Relaxed structures from a DFT study of the bcc W(110) / CsCl-type RhAl(110) junction

They can include metastable forms and reference structures, such as a clean host or a free molecule. Learned potentials proposed many of the starting structures, and made any amorphous part.

The stack (30 Al, 30 Rh and 55 W atoms), relaxed in r2SCAN under constraints:
115
Lattice="5.2071 0 0 0 14.7278 0 0 0 33" pbc="T T F"
W 1.42 0.669 6.5
W 4.26 2.008 6.5
W 1.893 3.347 6.5
W 4.734 4.686 6.5
W 2.367 6.025 6.5
W 0 7.364 6.5
W 2.84 8.703 6.5
W 0.473 10.042 6.5
W 3.314 11.381 6.5
W 0.947 12.719 6.5
W 3.787 14.058 6.5
W 0 0 8.757
W 2.84 1.339 8.757
W 0.473 2.678 8.757
W 3.314 4.017 8.757
W 0.947 5.356 8.757
W 3.787 6.694 8.757
W 1.42 8.033 8.757
W 4.26 9.372 8.757
W 1.893 10.711 8.757
W 4.734 12.05 8.757
W 2.367 13.389 8.757
W 1.427 0.67 11.021
W 4.272 2.005 11.014
W 1.905 3.347 11.017
W 4.737 4.685 11.018
W 2.364 6.027 11.019
W 5.196 7.364 11.017
W 2.829 8.707 11.014
W 0.466 10.041 11.021
W 3.31 11.381 11.015
W 0.947 12.72 11.012
W 3.79 14.059 11.015
W 2.865 1.333 13.272
W 0.503 2.677 13.265
W 3.344 4.021 13.267
W 0.948 5.356 13.264
W 3.758 6.691 13.268
W 1.391 8.035 13.265
W 4.235 9.379 13.271
W 1.859 10.721 13.265
W 4.72 12.05 13.263
W 2.38 13.39 13.263
W 0.033 14.719 13.266
W 1.495 0.638 15.539
W 4.408 2.031 15.471
W 1.967 3.28 15.53
W 4.802 4.765 15.534
W 2.305 5.947 15.539
W 5.139 7.432 15.528
W 2.692 8.68 15.47
W 0.398 10.076 15.539
W 3.283 11.361 15.492
W 3.815 14.078 15.492
W 0.946 12.72 15.553
Al 3.308 1.597 17.816
Al 3.78 9.123 17.817
Al 0.031 14.06 17.849
Rh 0.787 1.791 17.898
Rh 4.226 4.028 17.889
Rh 2.846 6.695 17.896
Rh 1.092 8.931 17.9
Al 1.854 11.388 17.85
Rh 4.527 11.573 17.861
Rh 2.565 13.874 17.862
Al 1.697 4.22 17.96
Al 0.169 6.502 17.964
Al 1.742 0.451 19.944
Al 0.138 10.271 19.945
Rh 4.346 0.45 19.971
Rh 2.6 2.885 20.041
Al 5.197 2.913 20.006
Rh 0.937 5.361 20.029
Al 3.541 5.36 19.972
Al 1.884 7.81 20.01
Rh 4.483 7.837 20.043
Rh 2.741 10.272 19.973
Rh 0.94 12.725 20.011
Al 3.544 12.724 19.958
Rh 0.9 1.66 22.089
Al 3.514 1.672 22.094
Al 1.799 4.119 22.109
Rh 4.401 4.138 22.091
Al 0.078 6.603 22.109
Rh 2.683 6.583 22.092
Rh 0.978 9.063 22.09
Al 3.571 9.051 22.095
Al 1.822 11.504 22.079
Rh 4.419 11.495 22.078
Al 0.057 13.947 22.079
Rh 2.667 13.955 22.078
Al 1.807 0.452 24.175
Rh 4.411 0.452 24.175
Al 0.071 2.907 24.175
Rh 2.675 2.907 24.175
Rh 0.939 5.361 24.175
Al 3.543 5.361 24.175
Al 1.807 7.816 24.175
Rh 4.411 7.816 24.175
Al 0.071 10.27 24.175
Rh 2.675 10.27 24.175
Rh 0.939 12.725 24.175
Al 3.543 12.725 24.175
Rh 0.939 1.679 26.267
Al 3.543 1.679 26.267
Al 1.807 4.134 26.267
Rh 4.411 4.134 26.267
Al 0.071 6.588 26.267
Rh 2.675 6.588 26.267
Rh 0.939 9.043 26.267
Al 3.543 9.043 26.267
Al 1.807 11.498 26.267
Rh 4.411 11.498 26.267
Al 0.071 13.952 26.267
Rh 2.675 13.952 26.267

The stack (30 Al, 30 Rh and 55 W atoms), relaxed in r2SCAN under constraints:
115
Lattice="5.2071 0 0 0 14.7278 0 0 0 33" pbc="T T F"
W 1.42 0.669 6.5
W 4.26 2.008 6.5
W 1.893 3.347 6.5
W 4.734 4.686 6.5
W 2.367 6.025 6.5
W 0 7.364 6.5
W 2.84 8.703 6.5
W 0.473 10.042 6.5
W 3.314 11.381 6.5
W 0.947 12.719 6.5
W 3.787 14.058 6.5
W 0 0 8.757
W 2.84 1.339 8.757
W 0.473 2.678 8.757
W 3.314 4.017 8.757
W 0.947 5.356 8.757
W 3.787 6.694 8.757
W 1.42 8.033 8.757
W 4.26 9.372 8.757
W 1.893 10.711 8.757
W 4.734 12.05 8.757
W 2.367 13.389 8.757
W 1.43 0.668 11.015
W 4.266 2.011 11.024
W 1.896 3.345 11.015
W 4.732 4.689 11.015
W 2.361 6.023 11.024
W 5.198 7.366 11.015
W 2.83 8.704 11.014
W 0.466 10.045 11.016
W 3.314 11.381 11.021
W 0.955 12.716 11.016
W 3.798 14.057 11.014
W 2.882 1.331 13.262
W 0.484 2.67 13.267
W 3.314 4.017 13.271
W 0.937 5.363 13.267
W 3.746 6.703 13.262
W 1.383 8.036 13.263
W 4.244 9.375 13.266
W 1.895 10.709 13.275
W 4.733 12.052 13.275
W 2.384 13.386 13.265
W 0.038 14.726 13.263
W 1.52 0.726 15.493
W 1.992 3.392 15.477
W 4.637 4.641 15.478
W 5.107 7.308 15.494
W 2.766 8.736 15.548
W 0.397 10.038 15.489
W 3.314 11.381 15.536
W 1.023 12.723 15.489
W 3.861 14.026 15.548
W 4.334 1.942 15.56
W 2.294 6.091 15.56
Rh 0.469 0.266 17.837
Rh 0.95 7.767 17.837
Al 1.692 10.255 17.824
Al 4.935 12.506 17.823
Al 3.141 0.448 17.881
Al 1.367 2.688 17.899
Al 0.05 5.346 17.9
Al 3.485 7.585 17.881
Rh 4.221 10.047 17.883
Rh 2.405 12.714 17.883
Rh 4.055 2.896 17.95
Rh 2.569 5.138 17.95
Al 3.313 11.381 19.936
Rh 2.368 1.556 20.003
Al 4.973 1.553 19.958
Rh 0.709 4.016 20.028
Al 1.652 6.48 19.959
Rh 4.257 6.478 20.003
Rh 2.509 8.933 20.016
Al 5.127 8.916 19.966
Rh 0.71 11.381 19.962
Al 1.499 13.846 19.966
Rh 4.117 13.829 20.016
Al 3.312 4.017 20.073
Rh 0.684 0.334 22.083
Al 3.285 0.321 22.089
Al 1.56 2.788 22.103
Rh 4.166 2.774 22.094
Al 5.066 5.245 22.103
Rh 2.46 5.26 22.094
Rh 0.735 7.699 22.083
Al 3.341 7.712 22.09
Al 1.592 10.154 22.078
Rh 4.204 10.165 22.076
Rh 2.422 12.597 22.076
Al 5.034 12.608 22.078
Rh 2.445 1.562 24.173
Al 5.049 1.562 24.173
Rh 0.709 4.017 24.173
Al 3.313 4.017 24.173
Al 1.577 6.471 24.173
Rh 4.181 6.471 24.173
Rh 2.445 8.926 24.173
Al 5.049 8.926 24.173
Rh 0.709 11.381 24.173
Al 3.313 11.381 24.173
Al 1.577 13.835 24.173
Rh 4.181 13.835 24.173
Rh 0.709 0.335 26.264
Al 3.313 0.335 26.264
Al 1.577 2.789 26.264
Rh 4.181 2.789 26.264
Rh 2.445 5.244 26.264
Al 5.049 5.244 26.264
Rh 0.709 7.699 26.264
Al 3.313 7.699 26.264
Al 1.577 10.153 26.264
Rh 4.181 10.153 26.264
Rh 2.445 12.608 26.264
Al 5.049 12.608 26.264

The stack (30 Al, 30 Rh and 55 W atoms), relaxed in r2SCAN under constraints:
115
Lattice="5.2071 0 0 0 14.7278 0 0 0 33" pbc="T T F"
W 1.42 0.669 6.5
W 4.26 2.008 6.5
W 1.893 3.347 6.5
W 4.734 4.686 6.5
W 2.367 6.025 6.5
W 0 7.364 6.5
W 2.84 8.703 6.5
W 0.473 10.042 6.5
W 3.314 11.381 6.5
W 0.947 12.719 6.5
W 3.787 14.058 6.5
W 0 0 8.757
W 2.84 1.339 8.757
W 0.473 2.678 8.757
W 3.314 4.017 8.757
W 0.947 5.356 8.757
W 3.787 6.694 8.757
W 1.42 8.033 8.757
W 4.26 9.372 8.757
W 1.893 10.711 8.757
W 4.734 12.05 8.757
W 2.367 13.389 8.757
W 1.431 0.668 11.017
W 4.27 2.007 11.024
W 1.898 3.344 11.022
W 4.734 4.683 11.01
W 2.359 6.025 11.014
W 5.196 7.365 11.016
W 2.827 8.707 11.01
W 0.466 10.044 11.014
W 3.314 11.382 11.021
W 0.955 12.719 11.016
W 3.798 14.058 11.017
W 3.752 6.7 13.249
W 2.883 1.328 13.274
W 0.486 2.666 13.281
W 3.31 4.013 13.262
W 0.931 5.356 13.27
W 1.382 8.034 13.267
W 4.239 9.376 13.264
W 1.888 10.711 13.271
W 4.732 12.054 13.273
W 2.381 13.383 13.27
W 0.039 14.725 13.272
W 1.524 0.714 15.509
W 2.01 3.374 15.521
W 4.67 4.651 15.469
W 2.299 6.088 15.523
W 5.073 7.305 15.501
W 2.764 8.74 15.527
W 0.385 10.017 15.482
W 3.307 11.378 15.529
W 1.018 12.719 15.501
W 3.862 14.022 15.55
W 4.329 1.95 15.57
Rh 0.734 5.142 17.607
Rh 0.866 7.998 17.719
Rh 0.488 0.19 17.841
Al 3.243 5.046 17.778
Al 1.644 10.311 17.819
Al 4.923 12.513 17.846
Al 3.14 0.412 17.892
Al 1.359 2.644 17.947
Al 3.439 7.703 17.905
Rh 4.145 10.137 17.89
Rh 2.407 12.674 17.892
Rh 4.044 2.808 18.034
Al 1.538 6.396 19.81
Rh 4.152 6.331 19.882
Al 5.049 8.84 19.946
Rh 2.315 1.47 20.021
Al 4.934 1.461 19.998
Rh 2.439 8.875 20.013
Rh 0.656 11.327 19.987
Al 3.255 11.327 19.972
Al 1.458 13.773 19.98
Rh 4.076 13.764 20.036
Rh 0.565 3.912 20.098
Al 3.16 3.904 20.123
Al 3.276 7.607 22.035
Al 3.218 0.242 22.106
Rh 0.622 0.251 22.099
Al 1.466 2.715 22.114
Rh 4.069 2.68 22.131
Rh 2.359 5.198 22.084
Al 4.959 5.182 22.094
Rh 0.658 7.618 22.057
Al 1.521 10.068 22.085
Rh 4.135 10.082 22.08
Rh 2.36 12.521 22.091
Al 4.969 12.528 22.093
Rh 2.366 1.482 24.175
Al 4.97 1.482 24.175
Rh 0.63 3.937 24.175
Al 3.234 3.937 24.175
Al 1.498 6.392 24.175
Rh 4.102 6.392 24.175
Rh 2.366 8.846 24.175
Al 4.97 8.846 24.175
Rh 0.63 11.301 24.175
Al 3.234 11.301 24.175
Al 1.498 13.756 24.175
Rh 4.102 13.756 24.175
Rh 0.63 0.255 26.267
Al 3.234 0.255 26.267
Al 1.498 2.71 26.267
Rh 4.102 2.71 26.267
Rh 2.366 5.164 26.267
Al 4.97 5.164 26.267
Rh 0.63 7.619 26.267
Al 3.234 7.619 26.267
Al 1.498 10.074 26.267
Rh 4.102 10.074 26.267
Rh 2.366 12.528 26.267
Al 4.97 12.528 26.267

The stack (30 Al, 30 Rh and 55 W atoms), relaxed in r2SCAN under constraints:
115
Lattice="5.2071 0 0 0 14.7278 0 0 0 33" pbc="T T F"
W 1.42 0.669 6.5
W 4.26 2.008 6.5
W 1.893 3.347 6.5
W 4.734 4.686 6.5
W 2.367 6.025 6.5
W 0 7.364 6.5
W 2.84 8.703 6.5
W 0.473 10.042 6.5
W 3.314 11.381 6.5
W 0.947 12.719 6.5
W 3.787 14.058 6.5
W 0 0 8.757
W 2.84 1.339 8.757
W 0.473 2.678 8.757
W 3.314 4.017 8.757
W 0.947 5.356 8.757
W 3.787 6.694 8.757
W 1.42 8.033 8.757
W 4.26 9.372 8.757
W 1.893 10.711 8.757
W 4.734 12.05 8.757
W 2.367 13.389 8.757
W 1.414 0.667 11.009
W 4.249 2.006 11.016
W 1.879 3.351 11.011
W 4.724 4.687 11.016
W 2.362 6.026 11.015
W 0.001 7.365 11.014
W 2.843 8.707 11.024
W 0.48 10.043 11.028
W 3.323 11.374 11.022
W 0.953 12.716 11.029
W 3.787 14.05 11.016
W 2.828 1.343 13.243
W 5.196 0.002 13.267
W 0.442 2.684 13.253
W 3.293 4.023 13.266
W 0.917 5.362 13.27
W 3.777 6.693 13.263
W 1.438 8.031 13.273
W 4.298 9.363 13.277
W 1.916 10.711 13.302
W 4.759 12.048 13.292
W 2.384 13.384 13.264
W 1.385 0.649 15.403
W 1.755 3.324 15.477
W 4.658 4.697 15.523
W 2.355 6.019 15.494
W 0.008 7.326 15.548
W 2.896 8.716 15.519
W 0.554 10.001 15.549
W 3.43 11.399 15.495
W 3.782 14.099 15.524
W 4.13 2.067 15.572
W 0.99 12.682 15.627
Rh 0.036 0.566 17.58
Al 2.663 0.857 17.729
Al 0.93 5.702 17.807
Rh 1.663 8.165 17.839
Al 2.417 10.638 17.831
Rh 0.088 3.317 17.864
Al 2.805 3.543 17.857
Rh 3.601 5.901 17.888
Al 4.314 8.334 17.913
Rh 5.075 10.776 17.951
Rh 3.384 13.094 17.974
Al 0.847 13.083 18.209
Al 0.893 1.955 19.85
Rh 3.485 2.011 19.9
Rh 1.769 4.508 19.984
Al 4.38 4.503 19.956
Rh 0.003 6.966 20.029
Al 2.584 6.965 19.977
Al 0.816 9.395 19.964
Rh 3.413 9.411 20.009
Rh 1.694 11.806 20.108
Al 4.262 11.857 20.077
Al 2.54 14.276 20.088
Rh 5.105 14.273 20.154
Al 2.615 3.243 22.048
Rh 1.709 0.825 22.09
Al 4.298 0.839 22.12
Rh 0.007 3.261 22.067
Al 0.86 5.709 22.097
Rh 3.46 5.705 22.089
Rh 1.716 8.166 22.102
Al 4.313 8.154 22.099
Al 2.573 10.597 22.147
Rh 5.167 10.595 22.116
Al 0.821 13.07 22.146
Rh 3.416 13.057 22.166
Al 0.841 2.025 24.191
Rh 3.445 2.025 24.191
Rh 1.709 4.479 24.191
Al 4.313 4.479 24.191
Al 2.577 6.934 24.191
Rh 5.181 6.934 24.191
Al 0.841 9.389 24.191
Rh 3.445 9.389 24.191
Rh 1.709 11.843 24.191
Al 4.313 11.843 24.191
Al 2.577 14.298 24.191
Rh 5.181 14.298 24.191
Rh 1.709 0.797 26.283
Al 4.313 0.797 26.283
Al 2.577 3.252 26.283
Rh 5.181 3.252 26.283
Al 0.841 5.707 26.283
Rh 3.445 5.707 26.283
Rh 1.709 8.161 26.283
Al 4.313 8.161 26.283
Al 2.577 10.616 26.283
Rh 5.181 10.616 26.283
Al 0.841 13.071 26.283
Rh 3.445 13.071 26.283

One of the parted halves (55 W atoms), relaxed in r2SCAN with the first 22 atoms held:
55
Lattice="5.2071 0 0 0 14.7278 0 0 0 33" pbc="T T F"
W 1.42 0.669 6.5
W 4.26 2.008 6.5
W 1.893 3.347 6.5
W 4.734 4.686 6.5
W 2.367 6.025 6.5
W 0 7.364 6.5
W 2.84 8.703 6.5
W 0.473 10.042 6.5
W 3.314 11.381 6.5
W 0.947 12.719 6.5
W 3.787 14.058 6.5
W 0 0 8.757
W 2.84 1.339 8.757
W 0.473 2.678 8.757
W 3.314 4.017 8.757
W 0.947 5.356 8.757
W 3.787 6.694 8.757
W 1.42 8.033 8.757
W 4.26 9.372 8.757
W 1.893 10.711 8.757
W 4.734 12.05 8.757
W 2.367 13.389 8.757
W 1.42 0.669 11.016
W 4.26 2.008 11.016
W 1.893 3.347 11.016
W 4.733 4.686 11.016
W 2.367 6.025 11.016
W 0 7.364 11.016
W 2.84 8.702 11.016
W 0.473 10.041 11.016
W 3.313 11.38 11.016
W 0.946 12.719 11.016
W 3.787 14.058 11.016
W 0 -0.001 13.276
W 2.84 1.338 13.276
W 0.473 2.677 13.276
W 3.313 4.016 13.276
W 0.946 5.355 13.276
W 3.787 6.694 13.276
W 1.42 8.033 13.276
W 4.26 9.372 13.277
W 1.893 10.711 13.276
W 4.734 12.049 13.276
W 2.367 13.388 13.276
W 1.419 0.669 15.459
W 4.259 2.007 15.459
W 1.893 3.346 15.459
W 4.733 4.685 15.459
W 2.366 6.024 15.459
W 5.206 7.363 15.459
W 2.84 8.701 15.459
W 0.473 10.041 15.459
W 3.313 11.379 15.459
W 0.946 12.719 15.459
W 3.786 14.057 15.459

One of the parted halves (30 Al and 30 Rh atoms), relaxed in r2SCAN with the first 24 atoms held:
60
Lattice="5.2071 0 0 0 14.7278 0 0 0 33" pbc="T T F"
Rh 2.445 1.562 24.173
Al 5.049 1.562 24.173
Rh 0.709 4.017 24.173
Al 3.313 4.017 24.173
Al 1.577 6.471 24.173
Rh 4.181 6.471 24.173
Rh 2.445 8.926 24.173
Al 5.049 8.926 24.173
Rh 0.709 11.381 24.173
Al 3.313 11.381 24.173
Al 1.577 13.835 24.173
Rh 4.181 13.835 24.173
Rh 0.709 0.335 26.264
Al 3.313 0.335 26.264
Al 1.577 2.789 26.264
Rh 4.181 2.789 26.264
Rh 2.445 5.244 26.264
Al 5.049 5.244 26.264
Rh 0.709 7.699 26.264
Al 3.313 7.699 26.264
Al 1.577 10.153 26.264
Rh 4.181 10.153 26.264
Rh 2.445 12.608 26.264
Al 5.049 12.608 26.264
Al 3.312 0.334 17.845
Al 1.577 2.788 17.845
Al 5.048 5.243 17.845
Al 3.311 7.698 17.845
Al 1.575 10.152 17.845
Al 5.047 12.607 17.845
Rh 0.709 0.334 17.993
Rh 4.18 2.789 17.994
Rh 2.444 5.243 17.994
Rh 0.708 7.698 17.994
Rh 4.179 10.152 17.994
Rh 2.443 12.607 17.994
Rh 2.444 1.561 20.035
Al 5.048 1.561 19.968
Rh 0.709 4.016 20.035
Al 3.312 4.016 19.969
Al 1.576 6.471 19.968
Rh 4.18 6.471 20.035
Rh 2.444 8.925 20.036
Al 5.047 8.925 19.968
Rh 0.708 11.38 20.035
Al 3.311 11.38 19.969
Al 1.576 13.834 19.969
Rh 4.18 13.834 20.035
Rh 0.709 0.334 22.092
Al 3.313 0.334 22.087
Al 1.577 2.789 22.087
Rh 4.181 2.789 22.092
Rh 2.445 5.244 22.092
Al 5.048 5.244 22.087
Rh 0.709 7.698 22.092
Al 3.312 7.698 22.087
Al 1.576 10.153 22.087
Rh 4.18 10.153 22.092
Rh 2.444 12.608 22.092
Al 5.048 12.608 22.087
